Relaxed point defects in InSnO2 (R-3m)

Each is one defect in a periodic cell, named by the atoms that it adds and removes. Nearby atoms may have rearranged, and its site needn't be the most stable one. Unless it was free, the lattice is the bulk crystal's, which may come from another functional.

One O vacancy (In12O23Sn12), relaxed in r2SCAN:
47
Lattice="9.8377 5.6798 0 3.2792 7.573 -6.7814 -11.4773 -6.6264 13.5629" pbc="T T T"
Sn 4.907 6.631 -3.374
Sn 9.828 9.463 -3.365
O -0.013 3.782 -1.071
O 3.277 3.81 -1.058
O 4.922 6.621 -1.087
O 8.191 6.622 -1.073
In -0.007 -0.004 0.011
In -1.654 2.833 0.024
In 4.91 2.835 0.03
In 1.637 2.85 0.015
In 3.274 5.706 0.036
In 6.553 5.672 0.024
O 0.01 1.885 1.097
O 3.257 1.88 1.099
O 1.633 4.742 1.129
O 4.91 4.736 1.133
O 8.193 4.73 1.119
O 6.546 7.562 1.133
Sn -1.638 -0.946 3.403
Sn -3.277 1.882 3.424
Sn -0.002 1.88 3.408
Sn 3.256 1.88 3.434
Sn 1.634 4.731 3.412
Sn 4.911 4.726 3.416
O -4.929 -0.955 5.711
O -1.656 -0.956 5.699
O -3.26 1.879 5.723
O -0.003 1.898 5.694
O 3.245 1.873 5.719
O 1.632 4.729 5.708
In -6.571 -1.902 6.806
In -3.293 -1.901 6.807
In -4.911 0.939 6.796
In -1.619 0.929 6.818
In 1.606 0.927 6.83
In -0.009 3.786 6.805
O -4.934 -2.849 7.899
O -6.56 0.013 7.878
O -3.276 -0.01 7.911
O -1.641 2.831 7.914
O 1.624 2.835 7.915
Sn -8.207 -2.832 10.206
Sn -4.924 -2.843 10.199
Sn -3.284 -0.004 10.193
Sn 0 0 10.239
O -9.836 -5.679 12.404
O -4.93 -2.847 12.493
